Relaxed structures: P-3m1 MgCl2(0001) on Pnnm InS(101)

6 cells of MgCl2(0001) on 1 of InS(101), with [1-100] along [10-1]; the film is strained by −1.3% and −4.5% in the plane and +3.2% along its normal. The learned potential PET-MAD placed the film on the substrate, for up to three pairs of terminations. DFT then relaxed up to 6 Å on each side of the interface, with the rest of the substrate held and the rest of the film rigid, and the same atoms of each slab alone.

The interface (48 Cl, 32 In, 24 Mg and 32 S atoms), relaxed in r2SCAN+rVV10:
136
Lattice="5.9813 0 0 0 10.6999 0 0 0 57.6" pbc="T T F"
S 3.587 1.556 6.626
S 0.596 3.794 6.584
S 0.738 7.026 6.695
S 3.728 9.033 6.698
In 3.274 6.56 6.833
In 0.283 9.495 6.827
In 1.133 1.46 6.996
In 4.133 3.897 6.992
In 0.435 6.563 9.224
In 3.429 9.486 9.232
S 0.762 1.569 9.592
S 3.756 3.79 9.592
S 3.869 7.008 9.6
S 0.878 9.044 9.597
In 4.206 1.359 9.883
In 1.222 3.999 9.894
In 3.679 6.625 12.157
In 0.689 9.425 12.157
S 4.036 1.636 12.472
S 1.046 3.714 12.472
S 1.173 6.986 12.584
S 4.163 9.064 12.584
In 1.529 1.275 12.898
In 4.52 4.075 12.898
In 1.065 6.625 15.124
In 4.056 9.425 15.124
S 1.422 1.636 15.439
S 4.413 3.714 15.439
S 4.54 6.986 15.55
S 1.549 9.064 15.55
In 4.896 1.275 15.865
In 1.906 4.075 15.865
In 4.432 6.625 18.091
In 1.442 9.425 18.091
S 4.789 1.636 18.405
S 1.798 3.714 18.405
S 1.925 6.986 18.517
S 4.916 9.064 18.517
In 2.282 1.275 18.832
In 5.273 4.075 18.832
In 1.818 6.625 21.058
In 4.809 9.425 21.058
S 2.175 1.636 21.372
S 5.165 3.714 21.372
S 5.292 6.986 21.484
S 2.301 9.064 21.484
In 5.649 1.275 21.799
In 2.658 4.075 21.799
In 5.103 6.7 24.081
In 2.112 9.349 24.081
S 2.553 6.903 24.316
S 5.544 9.145 24.316
S 5.448 1.66 24.354
S 2.458 3.689 24.354
In 2.904 1.217 24.709
In 5.895 4.132 24.71
In 2.158 6.771 26.894
In 5.148 9.278 26.894
In 0.068 1.216 27.108
In 3.059 4.133 27.108
S 2.588 1.669 27.245
S 5.578 3.68 27.245
S 5.675 6.918 27.229
S 2.684 9.132 27.229
Cl 3.544 0.008 30.433
Cl 0.536 1.775 30.423
Cl 3.527 3.569 30.423
Cl 0.553 5.337 30.433
Cl 3.524 7.117 30.416
Cl 0.534 8.927 30.416
Mg 2.553 1.768 31.838
Mg 5.544 3.576 31.838
Mg 5.537 7.13 31.807
Mg 2.546 8.914 31.807
Mg 2.539 5.36 31.854
Mg 5.53 10.684 31.854
Cl 4.557 1.791 33.242
Cl 1.567 3.553 33.242
Cl 4.553 5.35 33.24
Cl 1.55 7.144 33.238
Cl 4.541 8.9 33.238
Cl 1.562 10.694 33.24
Cl 0.598 1.778 36.349
Cl 3.589 3.562 36.349
Cl 0.598 5.345 36.349
Cl 3.589 7.128 36.349
Cl 0.598 8.911 36.349
Cl 3.589 10.695 36.349
Mg 2.602 1.779 37.758
Mg 5.593 3.562 37.758
Mg 2.602 5.346 37.758
Mg 5.593 7.129 37.758
Mg 2.602 8.912 37.758
Mg 5.593 10.696 37.758
Cl 4.607 1.778 39.166
Cl 1.617 3.562 39.166
Cl 4.607 5.345 39.166
Cl 1.617 7.128 39.166
Cl 4.607 8.912 39.166
Cl 1.617 10.695 39.166
Cl 0.598 1.778 42.383
Cl 3.589 3.562 42.383
Cl 0.598 5.345 42.383
Cl 3.589 7.128 42.383
Cl 0.598 8.911 42.383
Cl 3.589 10.695 42.383
Mg 2.602 1.779 43.792
Mg 5.593 3.562 43.792
Mg 2.602 5.346 43.792
Mg 5.593 7.129 43.792
Mg 2.602 8.912 43.792
Mg 5.593 10.696 43.792
Cl 4.607 1.778 45.201
Cl 1.617 3.562 45.201
Cl 4.607 5.345 45.201
Cl 1.617 7.128 45.201
Cl 4.607 8.912 45.201
Cl 1.617 10.695 45.201
Cl 0.666 1.781 48.283
Cl 3.657 3.564 48.283
Cl 0.666 5.348 48.283
Cl 3.657 7.131 48.283
Cl 0.666 8.914 48.283
Cl 3.657 10.697 48.283
Mg 5.662 0.001 49.689
Mg 2.671 1.784 49.689
Mg 5.662 3.567 49.689
Mg 2.671 5.351 49.689
Mg 5.662 7.134 49.689
Mg 2.671 8.917 49.689
Cl 4.676 1.781 51.104
Cl 1.685 3.564 51.104
Cl 4.676 5.348 51.104
Cl 1.685 7.131 51.104
Cl 4.676 8.914 51.104
Cl 1.685 10.698 51.104

The strained slab of P-3m1 MgCl2(0001) alone (48 Cl and 24 Mg atoms), relaxed in r2SCAN+rVV10:
72
Lattice="5.9813 0 0 0 10.6999 0 0 0 34.56" pbc="T T F"
Cl 0.557 1.775 6.944
Cl 3.547 3.557 6.947
Cl 0.558 5.342 6.946
Cl 3.545 7.126 6.948
Cl 0.557 8.908 6.946
Cl 3.543 10.694 6.948
Mg 2.559 1.778 8.362
Mg 5.552 3.561 8.359
Mg 2.56 5.344 8.363
Mg 5.551 7.126 8.359
Mg 2.56 8.912 8.361
Mg 5.549 10.693 8.36
Cl 4.566 1.776 9.764
Cl 1.575 3.559 9.767
Cl 4.566 5.342 9.765
Cl 1.576 7.125 9.763
Cl 4.565 8.907 9.762
Cl 1.573 10.692 9.764
Cl 0.618 1.772 12.862
Cl 3.609 3.556 12.862
Cl 0.618 5.339 12.862
Cl 3.609 7.122 12.862
Cl 0.618 8.905 12.862
Cl 3.609 10.689 12.862
Mg 2.622 1.773 14.27
Mg 5.613 3.557 14.27
Mg 2.622 5.34 14.27
Mg 5.613 7.123 14.27
Mg 2.622 8.906 14.27
Mg 5.613 10.69 14.27
Cl 4.627 1.772 15.679
Cl 1.637 3.556 15.679
Cl 4.627 5.339 15.679
Cl 1.637 7.122 15.679
Cl 4.627 8.906 15.679
Cl 1.637 10.689 15.679
Cl 0.618 1.772 18.896
Cl 3.609 3.556 18.896
Cl 0.618 5.339 18.896
Cl 3.609 7.122 18.896
Cl 0.618 8.905 18.896
Cl 3.609 10.689 18.896
Mg 2.622 1.773 20.305
Mg 5.613 3.557 20.305
Mg 2.622 5.34 20.305
Mg 5.613 7.123 20.305
Mg 2.622 8.906 20.305
Mg 5.613 10.69 20.305
Cl 4.627 1.772 21.713
Cl 1.637 3.556 21.713
Cl 4.627 5.339 21.713
Cl 1.637 7.122 21.713
Cl 4.627 8.906 21.713
Cl 1.637 10.689 21.713
Cl 0.686 1.775 24.796
Cl 3.677 3.558 24.796
Cl 0.686 5.342 24.796
Cl 3.677 7.125 24.796
Cl 0.686 8.908 24.796
Cl 3.677 10.692 24.796
Mg 2.691 1.778 26.202
Mg 5.682 3.561 26.202
Mg 2.691 5.345 26.202
Mg 5.682 7.128 26.202
Mg 2.691 8.911 26.202
Mg 5.682 10.695 26.202
Cl 4.696 1.775 27.616
Cl 1.705 3.558 27.616
Cl 4.696 5.342 27.616
Cl 1.705 7.125 27.616
Cl 4.696 8.908 27.616
Cl 1.705 10.692 27.616
